Relaxed crystal structures

KSb2 (C2/m), relaxed in r2SCAN+rVV10:
{"group": "C2/m", "cell": {"a": 14.058, "b": 4.257, "c": 7.056, "beta": 95.02}, "sites": [["K", "4i", 0.1325, 0.5, 0.6276], ["Sb", "4i", 0.053, 0, 0.1837], ["Sb", "4i", 0.1864, 0.5, 0.1307]]}

KBaSb (P63/mmc), relaxed in r2SCAN+rVV10:
{"group": "P6_3/mmc", "cell": {"a": 5.992, "c": 7.379}, "sites": [["K", "2a", 0, 0, 0], ["Ba", "2d", "1/3", "2/3", 0.75], ["Sb", "2c", "1/3", "2/3", 0.25]]}

KBaSb (F-43m), relaxed in r2SCAN+rVV10:
{"group": "F-43m", "cell": {"a": 8.195}, "sites": [["K", "4a", 0, 0, 0], ["Ba", "4b", 0.5, 0.5, 0.5], ["Sb", "4c", 0.25, 0.25, 0.25]]}

Ba3Sb2 (Cmcm), relaxed in r2SCAN:
{"group": "Cmcm", "cell": {"a": 4.947, "b": 16.448, "c": 11.611}, "sites": [["Sb", "4a", 0, 0, 0], ["Sb", "4c", 0, 0.2476, 0.25], ["Ba", "4c", 0, 0.8953, 0.25], ["Ba", "8f", 0, 0.6416, 0.434]]}

BaSb (P-62m), relaxed in r2SCAN+rVV10:
{"group": "P-62m", "cell": {"a": 9.285, "c": 6.892}, "sites": [["Ba", "3f", 0.3138, 0, 0], ["Ba", "3g", 0.6484, 0, 0.5], ["Sb", "2e", 0, 0, 0.2924], ["Sb", "4h", "1/3", "2/3", 0.2127]]}

Ba2CdSb2 (Ibam), relaxed in r2SCAN:
{"group": "Ibam", "cell": {"a": 14.447, "b": 7.401, "c": 7.175}, "sites": [["Ba", "8j", 0.3621, 0.1996, 0], ["Cd", "4a", 0, 0, 0.25], ["Sb", "8j", 0.1153, 0.2172, 0]]}

Ba2CdSb2 (Ibam), relaxed in r2SCAN+rVV10:
{"group": "Ibam", "cell": {"a": 14.365, "b": 7.353, "c": 7.123}, "sites": [["Ba", "8j", 0.362, 0.1995, 0], ["Cd", "4a", 0, 0, 0.25], ["Sb", "8j", 0.1157, 0.2178, 0]]}

CdSb (P21/c), relaxed in r2SCAN:
{"group": "P2_1/c", "cell": {"a": 4.943, "b": 8.886, "c": 6.704, "beta": 121.8}, "sites": [["Cd", "4e", 0.2331, 0.8719, 0.5606], ["Sb", "4e", 0.0982, 0.1057, 0.1838]]}

Ba3Sb2 (R-3c), relaxed in r2SCAN+rVV10:
{"group": "R-3c", "cell": {"a": 8.832, "c": 22.726}, "sites": [["Sb", "12c", 0, 0, 0.3566], ["Ba", "18e", 0.2908, 0, 0.25]]}

Ba3Cd2Sb4 (C2/m), relaxed in r2SCAN+rVV10:
{"group": "C2/m", "cell": {"a": 18.74, "b": 4.878, "c": 7.725, "beta": 117.59}, "sites": [["Ba", "2d", 0, 0.5, 0.5], ["Ba", "4i", 0.1426, 0.5, 0.1942], ["Cd", "4i", 0.1679, 0, 0.8652], ["Sb", "4i", 0.2074, 0.5, 0.7194], ["Sb", "4i", 0.0026, 0, 0.8203]]}
